Relaxed structures from a DFT study of SiH2Cl2 adsorbed on β-Si3N4(0001) with 6.0 NH2 and 6.0 NH per nm²

They can include metastable forms and reference structures, such as a clean host or a free molecule. Learned potentials proposed many of the starting structures, and made any amorphous part.

A slab (Cl2H47N69Si46), relaxed in r2SCAN+rVV10 with the first 60 atoms held:
164
Lattice="13.1581 0 0 -6.5791 11.3953 0 0 0 30" pbc="T T F"
H 10.907 0.976 5
H 6.859 1.361 5
H 1.971 1.461 5
H 4.328 4.775 5
H 0.28 5.159 5
H 8.55 5.26 5
H -2.251 8.573 5
H 6.859 8.957 5
H 1.971 9.058 5
H 4.546 1.866 5.36
H -0.657 2.727 5.36
H 9.268 3.005 5.359
H -2.033 5.664 5.36
H 5.922 6.525 5.36
H 2.689 6.803 5.359
H 4.546 9.463 5.36
H -0.657 10.323 5.36
H -3.89 10.602 5.359
N 8.772 0 6.197
Si 10.487 0.212 6.197
Si 7.731 1.379 6.197
Si 1.52 2.207 6.197
N -0.203 2.392 6.197
N 4.609 2.426 6.197
N 8.752 2.779 6.197
N 2.193 3.798 6.197
Si 3.908 4.011 6.197
Si 1.152 5.177 6.197
Si 8.099 6.006 6.197
N -1.97 6.225 6.197
N 6.376 6.191 6.197
N 2.173 6.577 6.197
N -4.386 7.597 6.197
Si -2.672 7.809 6.197
Si 7.731 8.975 6.197
Si 1.52 9.804 6.197
N -0.203 9.989 6.197
N 4.609 10.023 6.197
N -4.406 10.375 6.197
N 4.386 0 7.649
N 10.985 1.02 7.649
N 1.97 1.372 7.649
N 6.782 1.406 7.649
Si 5.059 1.591 7.649
Si -1.152 2.42 7.649
Si 9.251 3.586 7.649
N -2.193 3.799 7.649
N 4.406 4.818 7.649
N 0.203 5.205 7.649
N 8.549 5.171 7.649
Si -1.52 5.389 7.649
Si 5.427 6.218 7.649
Si 2.672 7.384 7.649
N 4.386 7.597 7.649
N -2.173 8.617 7.649
N 1.97 8.969 7.649
N 6.782 9.003 7.649
Si 5.059 9.188 7.649
Si -1.152 10.017 7.649
Si -3.908 11.183 7.649
N 8.772 -0.001 9.13
Si 10.493 0.2 9.102
Si 7.738 1.39 9.102
Si 1.506 2.208 9.102
N -0.218 2.39 9.093
N 4.617 2.412 9.097
N 8.759 2.792 9.092
N 2.193 3.798 9.131
Si 3.914 3.999 9.103
Si 1.159 5.189 9.102
Si 8.084 6.007 9.101
N -1.96 6.214 9.094
N 6.359 6.19 9.095
N 2.181 6.59 9.095
N -4.386 7.598 9.131
Si -2.665 7.798 9.102
Si 7.737 8.987 9.102
Si 1.506 9.804 9.104
N -0.22 9.988 9.097
N 4.617 10.009 9.095
N -4.398 10.389 9.096
Si 9.25 3.606 10.549
N 10.991 1.001 10.555
N 1.951 1.375 10.558
N 6.798 1.421 10.56
Si 5.078 1.588 10.559
Si -1.167 2.409 10.55
N -2.192 3.801 10.636
N 4.408 4.8 10.558
N 0.218 5.219 10.557
N 8.53 5.175 10.554
Si -1.501 5.385 10.553
Si 5.414 6.206 10.557
Si 2.666 7.398 10.558
N 4.385 7.596 10.649
N -2.17 8.6 10.56
N 1.951 8.972 10.558
N 6.793 9.015 10.556
Si 5.073 9.183 10.557
Si -1.162 10.005 10.56
Si -3.912 11.197 10.557
N 4.387 0 10.658
N -0.165 2.431 11.93
N 4.564 2.457 11.939
N 8.769 2.728 11.928
N -2.021 6.244 11.935
N 6.419 6.215 11.938
N 2.177 6.519 11.939
N -0.156 10.014 11.942
N 4.563 10.049 11.939
N -4.41 10.317 11.934
Si 10.478 0.227 12.02
Si 7.737 1.372 12.019
Si 1.527 2.211 12.015
Si 3.897 4.028 12.025
Si 1.145 5.159 12.023
Si 8.113 6.002 12.02
Si -2.688 7.814 12.014
Si 7.718 8.954 12.02
Si 1.541 9.805 12.023
N 8.773 0 12.179
N 2.193 3.793 12.187
N 8.768 7.592 12.181
H 9.521 2.688 12.614
H -0.503 3.109 12.612
H -2.438 5.61 12.615
H 2.93 6.478 12.626
H 6.077 6.886 12.625
H 4.144 9.418 12.623
H -3.672 10.292 12.633
H -0.494 10.678 12.636
H 4.199 1.831 12.652
N 10.915 1.131 13.426
N 2.001 1.347 13.449
N 6.769 1.354 13.447
N 4.335 4.925 13.434
N 0.143 5.088 13.429
N 8.676 5.172 13.427
N -2.228 8.679 13.45
N 6.725 8.889 13.431
N 2.1 8.976 13.431
H 1.559 0.44 13.537
H 4.475 0.065 13.601
H 11.891 1.347 13.563
H 6.158 2.144 13.603
H 8.369 4.219 13.561
H 5.316 5.127 13.561
H -0.525 5.832 13.563
H 1.789 8.023 13.558
H -1.232 8.834 13.553
H 6.046 9.623 13.568
H 10.479 0.816 14.282
H 7.275 1.117 14.29
H 1.843 1.897 14.285
H 3.928 4.562 14.286
H 0.64 4.881 14.284
H 8.606 5.704 14.283
H -2.591 8.239 14.287
H 7.213 8.665 14.286
H 1.996 9.506 14.286
Si -2.361 11.381 15.029
H -3.625 10.745 15.436
Cl 4.279 1.873 15.875
Cl -0.83 10.337 15.949

A slab (Cl2H47N69Si46), relaxed in r2SCAN+rVV10 with the first 60 atoms held:
164
Lattice="13.1581 0 0 -6.5791 11.3953 0 0 0 30" pbc="T T F"
H 10.907 0.976 5
H 6.859 1.361 5
H 1.971 1.461 5
H 4.328 4.775 5
H 0.28 5.159 5
H 8.55 5.26 5
H -2.251 8.573 5
H 6.859 8.957 5
H 1.971 9.058 5
H 4.546 1.866 5.36
H -0.657 2.727 5.36
H 9.268 3.005 5.359
H -2.033 5.664 5.36
H 5.922 6.525 5.36
H 2.689 6.803 5.359
H 4.546 9.463 5.36
H -0.657 10.323 5.36
H -3.89 10.602 5.359
N 8.772 0 6.197
Si 10.487 0.212 6.197
Si 7.731 1.379 6.197
Si 1.52 2.207 6.197
N -0.203 2.392 6.197
N 4.609 2.426 6.197
N 8.752 2.779 6.197
N 2.193 3.798 6.197
Si 3.908 4.011 6.197
Si 1.152 5.177 6.197
Si 8.099 6.006 6.197
N -1.97 6.225 6.197
N 6.376 6.191 6.197
N 2.173 6.577 6.197
N -4.386 7.597 6.197
Si -2.672 7.809 6.197
Si 7.731 8.975 6.197
Si 1.52 9.804 6.197
N -0.203 9.989 6.197
N 4.609 10.023 6.197
N -4.406 10.375 6.197
N 4.386 0 7.649
N 10.985 1.02 7.649
N 1.97 1.372 7.649
N 6.782 1.406 7.649
Si 5.059 1.591 7.649
Si -1.152 2.42 7.649
Si 9.251 3.586 7.649
N -2.193 3.799 7.649
N 4.406 4.818 7.649
N 0.203 5.205 7.649
N 8.549 5.171 7.649
Si -1.52 5.389 7.649
Si 5.427 6.218 7.649
Si 2.672 7.384 7.649
N 4.386 7.597 7.649
N -2.173 8.617 7.649
N 1.97 8.969 7.649
N 6.782 9.003 7.649
Si 5.059 9.188 7.649
Si -1.152 10.017 7.649
Si -3.908 11.183 7.649
N 8.771 0 9.131
Si 10.493 0.199 9.101
Si 7.737 1.39 9.102
Si 1.506 2.208 9.102
N -0.218 2.392 9.092
N 4.617 2.412 9.097
N 8.756 2.793 9.094
N 2.194 3.799 9.13
Si 3.914 3.999 9.104
Si 1.16 5.189 9.102
Si 8.084 6.007 9.102
N -1.961 6.213 9.093
N 6.36 6.19 9.095
N 2.182 6.59 9.095
N -4.386 7.598 9.131
Si -2.665 7.798 9.101
Si 7.738 8.987 9.103
Si 1.507 9.804 9.102
N -0.219 9.989 9.096
N 4.618 10.009 9.095
N -4.398 10.39 9.097
Si -1.169 2.41 10.549
N 10.99 1.001 10.554
N 1.949 1.378 10.56
N 6.795 1.418 10.56
Si 5.074 1.588 10.56
Si 9.245 3.605 10.553
N 10.962 3.799 10.636
N 4.412 4.801 10.558
N 0.216 5.22 10.555
N 8.529 5.177 10.557
Si -1.503 5.382 10.55
Si 5.418 6.207 10.558
Si 2.669 7.399 10.557
N 4.387 7.596 10.649
N -2.167 8.6 10.558
N 1.954 8.973 10.556
N 6.796 9.015 10.558
Si 5.077 9.183 10.557
Si -1.162 10.006 10.557
Si -3.915 11.201 10.56
N 4.385 0 10.658
N -0.169 2.433 11.928
N 4.563 2.455 11.942
N 8.761 2.725 11.935
N -2.023 6.24 11.931
N 6.424 6.222 11.939
N 2.174 6.524 11.939
N -0.151 10.015 11.934
N 4.566 10.049 11.938
N -4.411 10.322 11.939
Si 10.483 0.227 12.02
Si 7.734 1.362 12.014
Si 1.522 2.217 12.019
Si 3.896 4.029 12.023
Si 1.143 5.162 12.02
Si 8.118 6.009 12.023
Si -2.679 7.814 12.015
Si 7.72 8.957 12.025
Si 1.545 9.805 12.02
N 8.778 -0.001 12.181
N 2.192 3.8 12.179
N -4.381 7.6 12.187
H 4.155 1.831 12.635
H 9.519 2.68 12.615
H -0.511 3.104 12.614
H -2.442 5.607 12.612
H 2.929 6.477 12.623
H 6.083 6.894 12.626
H 4.155 9.417 12.625
H -0.498 10.667 12.633
H -3.688 10.318 12.652
N 10.92 1.13 13.427
N 6.755 1.328 13.45
N 2.019 1.388 13.448
N 4.334 4.928 13.431
N 0.142 5.089 13.427
N 8.682 5.178 13.429
N -2.168 8.658 13.449
N 6.723 8.886 13.433
N 2.097 8.976 13.43
H -1.162 8.73 13.538
H 4.288 0.045 13.59
H 1.639 0.464 13.602
H 11.898 1.341 13.561
H 6.124 2.114 13.553
H 8.372 4.226 13.564
H 5.315 5.134 13.558
H -0.533 5.826 13.563
H 1.801 8.021 13.567
H 6.057 9.634 13.562
H 10.495 0.803 14.283
H 7.316 1.232 14.288
H 1.968 1.944 14.291
H 3.926 4.573 14.286
H 0.632 4.87 14.283
H 8.613 5.711 14.284
H -2.566 8.247 14.285
H 7.238 8.71 14.285
H 2.046 9.511 14.286
Si -2.111 11.269 15.022
H -0.931 10.495 15.443
Cl 4.596 1.727 15.932
Cl -3.78 10.379 15.86

A slab (Cl2H47N69Si46), relaxed in r2SCAN+rVV10 with the first 60 atoms held:
164
Lattice="13.1581 0 0 -6.5791 11.3953 0 0 0 30" pbc="T T F"
H 10.907 0.976 5
H 6.859 1.361 5
H 1.971 1.461 5
H 4.328 4.775 5
H 0.28 5.159 5
H 8.55 5.26 5
H -2.251 8.573 5
H 6.859 8.957 5
H 1.971 9.058 5
H 4.546 1.866 5.36
H -0.657 2.727 5.36
H 9.268 3.005 5.359
H -2.033 5.664 5.36
H 5.922 6.525 5.36
H 2.689 6.803 5.359
H 4.546 9.463 5.36
H -0.657 10.323 5.36
H -3.89 10.602 5.359
N 8.772 0 6.197
Si 10.487 0.212 6.197
Si 7.731 1.379 6.197
Si 1.52 2.207 6.197
N -0.203 2.392 6.197
N 4.609 2.426 6.197
N 8.752 2.779 6.197
N 2.193 3.798 6.197
Si 3.908 4.011 6.197
Si 1.152 5.177 6.197
Si 8.099 6.006 6.197
N -1.97 6.225 6.197
N 6.376 6.191 6.197
N 2.173 6.577 6.197
N -4.386 7.597 6.197
Si -2.672 7.809 6.197
Si 7.731 8.975 6.197
Si 1.52 9.804 6.197
N -0.203 9.989 6.197
N 4.609 10.023 6.197
N -4.406 10.375 6.197
N 4.386 0 7.649
N 10.985 1.02 7.649
N 1.97 1.372 7.649
N 6.782 1.406 7.649
Si 5.059 1.591 7.649
Si -1.152 2.42 7.649
Si 9.251 3.586 7.649
N -2.193 3.799 7.649
N 4.406 4.818 7.649
N 0.203 5.205 7.649
N 8.549 5.171 7.649
Si -1.52 5.389 7.649
Si 5.427 6.218 7.649
Si 2.672 7.384 7.649
N 4.386 7.597 7.649
N -2.173 8.617 7.649
N 1.97 8.969 7.649
N 6.782 9.003 7.649
Si 5.059 9.188 7.649
Si -1.152 10.017 7.649
Si -3.908 11.183 7.649
Si 10.493 0.2 9.102
Si 7.74 1.389 9.102
Si 1.506 2.208 9.099
N -0.218 2.389 9.095
N 4.613 2.413 9.095
N 8.76 2.792 9.093
N 2.191 3.797 9.136
Si 3.913 4.002 9.104
Si 1.158 5.191 9.104
Si 8.084 6.008 9.102
N -1.959 6.213 9.095
N 6.358 6.189 9.096
N 2.181 6.59 9.096
N -4.387 7.598 9.127
Si -2.666 7.797 9.103
Si 7.735 8.986 9.102
Si 1.507 9.804 9.103
N -0.218 9.987 9.095
N 4.618 10.01 9.095
N -4.4 10.39 9.094
N 2.195 11.394 9.127
Si 5.084 1.583 10.547
N 10.991 1.004 10.556
N 1.955 1.371 10.562
N 6.8 1.413 10.554
Si -1.172 2.412 10.551
Si 9.244 3.607 10.553
N -2.195 3.803 10.643
N 4.398 4.807 10.559
N 0.219 5.218 10.562
N 8.532 5.179 10.554
Si -1.502 5.389 10.558
Si 5.414 6.208 10.559
Si 2.667 7.401 10.559
N 4.385 7.6 10.65
N -2.171 8.598 10.558
N 1.948 8.972 10.558
N 6.793 9.021 10.556
Si 5.072 9.187 10.558
Si -1.161 9.998 10.556
Si -3.902 11.189 10.552
N -2.189 11.392 10.644
N -0.16 2.446 11.932
N 4.56 2.463 11.912
N 8.748 2.734 11.93
N 6.421 6.217 11.938
N -2.009 6.251 11.942
N 2.177 6.522 11.942
N -0.161 10.011 11.941
N 4.559 10.056 11.938
N -4.4 10.321 11.944
Si 10.466 0.231 12.021
Si 7.727 1.371 12.025
Si 1.531 2.238 11.988
Si 3.906 4.031 12.032
Si 1.143 5.168 12.03
Si 8.117 6.007 12.022
Si -2.678 7.821 12.027
Si 7.718 8.951 12.02
Si 1.534 9.804 12.025
N 2.198 3.798 12.2
N -4.384 7.597 12.172
N 2.185 11.394 12.173
H 9.489 2.706 12.628
H -0.493 3.147 12.595
H -2.426 5.62 12.626
H 2.923 6.496 12.635
H 6.083 6.888 12.628
H 4.147 9.424 12.624
H -3.618 10.22 12.596
H -0.531 10.652 12.639
H 4.544 1.866 12.729
H 1.527 0.297 13.186
N 10.891 1.143 13.421
N 6.75 1.353 13.436
N 4.352 4.906 13.444
N 0.148 5.082 13.438
N 8.684 5.184 13.428
N -2.262 8.727 13.429
N 6.719 8.89 13.423
N 2.098 8.981 13.432
N 1.786 1.252 13.481
H 6.044 9.631 13.541
H 11.86 1.375 13.57
H 8.371 4.239 13.591
H 5.326 5.136 13.575
H -0.525 5.82 13.583
H 1.775 8.038 13.589
H -1.297 8.943 13.626
H 4.059 0.279 13.699
H 6.269 2.188 13.733
H 1.044 1.559 14.109
H 7.061 0.836 14.245
H 10.437 0.864 14.279
H 3.926 4.582 14.302
H 0.649 4.869 14.29
H 8.659 5.731 14.278
H -2.777 8.526 14.274
H 7.231 8.74 14.283
H 2.067 9.524 14.283
Si 3.346 0.899 14.827
H 3.303 2.354 15.089
Cl -4.592 11.08 15.863
Cl 5.005 0.559 16.211

A slab (Cl2H47N69Si46), relaxed in r2SCAN+rVV10 with the first 60 atoms held:
164
Lattice="13.1581 0 0 -6.5791 11.3953 0 0 0 30" pbc="T T F"
H 10.907 0.976 5
H 6.859 1.361 5
H 1.971 1.461 5
H 4.328 4.775 5
H 0.28 5.159 5
H 8.55 5.26 5
H -2.251 8.573 5
H 6.859 8.957 5
H 1.971 9.058 5
H 4.546 1.866 5.36
H -0.657 2.727 5.36
H 9.268 3.005 5.359
H -2.033 5.664 5.36
H 5.922 6.525 5.36
H 2.689 6.803 5.359
H 4.546 9.463 5.36
H -0.657 10.323 5.36
H -3.89 10.602 5.359
N 8.772 0 6.197
Si 10.487 0.212 6.197
Si 7.731 1.379 6.197
Si 1.52 2.207 6.197
N -0.203 2.392 6.197
N 4.609 2.426 6.197
N 8.752 2.779 6.197
N 2.193 3.798 6.197
Si 3.908 4.011 6.197
Si 1.152 5.177 6.197
Si 8.099 6.006 6.197
N -1.97 6.225 6.197
N 6.376 6.191 6.197
N 2.173 6.577 6.197
N -4.386 7.597 6.197
Si -2.672 7.809 6.197
Si 7.731 8.975 6.197
Si 1.52 9.804 6.197
N -0.203 9.989 6.197
N 4.609 10.023 6.197
N -4.406 10.375 6.197
N 4.386 0 7.649
N 10.985 1.02 7.649
N 1.97 1.372 7.649
N 6.782 1.406 7.649
Si 5.059 1.591 7.649
Si -1.152 2.42 7.649
Si 9.251 3.586 7.649
N -2.193 3.799 7.649
N 4.406 4.818 7.649
N 0.203 5.205 7.649
N 8.549 5.171 7.649
Si -1.52 5.389 7.649
Si 5.427 6.218 7.649
Si 2.672 7.384 7.649
N 4.386 7.597 7.649
N -2.173 8.617 7.649
N 1.97 8.969 7.649
N 6.782 9.003 7.649
Si 5.059 9.188 7.649
Si -1.152 10.017 7.649
Si -3.908 11.183 7.649
N 8.771 0.002 9.129
Si 10.491 0.203 9.102
Si 7.737 1.391 9.104
Si 1.503 2.205 9.105
N -0.221 2.39 9.095
N 4.619 2.415 9.097
N 8.758 2.792 9.094
N 2.193 3.796 9.128
Si 3.91 3.997 9.091
Si 1.155 5.184 9.104
Si 8.088 6.007 9.102
N -1.96 6.212 9.095
N 6.362 6.191 9.091
N 2.182 6.587 9.101
N -4.385 7.597 9.129
Si -2.663 7.797 9.103
Si 7.74 8.988 9.101
Si 1.506 9.807 9.103
N -0.22 9.989 9.097
N 4.616 10.012 9.094
N -4.398 10.392 9.096
N 4.402 4.815 10.54
Si 5.419 6.218 10.546
N 10.988 1.002 10.556
N 1.95 1.38 10.561
N 6.795 1.42 10.561
Si 5.078 1.591 10.562
Si -1.166 2.409 10.557
Si 9.244 3.6 10.557
N 10.961 3.798 10.648
N 0.214 5.198 10.556
N 8.529 5.172 10.555
Si -1.504 5.383 10.557
Si 2.668 7.405 10.555
N 4.387 7.604 10.648
N -2.17 8.601 10.557
N 1.959 8.982 10.56
N 6.796 9.015 10.553
Si 5.079 9.19 10.553
Si -1.167 10.006 10.558
Si -3.915 11.202 10.56
N 4.385 0.006 10.655
N -0.164 2.419 11.938
N 4.569 2.471 11.945
N 8.748 2.725 11.939
N 6.423 6.229 11.929
N -2.016 6.252 11.937
N 2.158 6.523 11.929
N -0.162 10.01 11.94
N 4.567 10.056 11.935
N -4.41 10.32 11.937
Si 10.48 0.234 12.026
Si 7.721 1.362 12.03
Si 1.526 2.199 12.034
Si 3.867 4.021 11.971
Si 1.127 5.163 12.034
Si 8.121 6.004 12.02
Si -2.683 7.825 12.024
Si 7.724 8.958 12.019
Si 1.531 9.815 12.02
N 8.777 0 12.181
N 2.184 3.8 12.178
N 8.771 7.594 12.176
H 4.146 1.842 12.629
H 9.498 2.696 12.629
H -0.515 3.074 12.636
H -2.425 5.622 12.626
H 6.115 6.935 12.599
H -3.661 10.285 12.628
H -0.499 10.688 12.624
H 4.24 9.416 12.653
H 2.463 6.968 12.785
N 10.913 1.125 13.434
N 6.725 1.27 13.432
N 2.081 1.367 13.429
N 4.468 4.853 13.439
H 5.488 4.882 13.38
N 0.151 5.11 13.443
N 8.664 5.174 13.429
H 4.195 5.833 13.429
N -2.258 8.728 13.429
N 6.719 8.877 13.424
N 2.024 8.964 13.46
H 1.782 0.413 13.561
H 11.887 1.326 13.607
H 6.04 1.987 13.615
H 8.354 4.223 13.568
H -0.549 5.821 13.591
H -1.291 8.965 13.584
H 6.107 9.658 13.608
H 1.383 8.257 13.799
H 2.246 9.584 14.227
H 10.427 0.879 14.283
H 7.191 0.988 14.283
H 2.093 1.873 14.305
H 0.614 4.837 14.299
H 8.586 5.703 14.287
H -2.716 8.448 14.284
H 7.197 8.588 14.267
H 4.232 2.788 14.705
H 2.628 4.92 14.987
Si 3.831 4.101 15.247
Cl 5.378 5.131 16.195
Cl 2.911 3.174 16.987
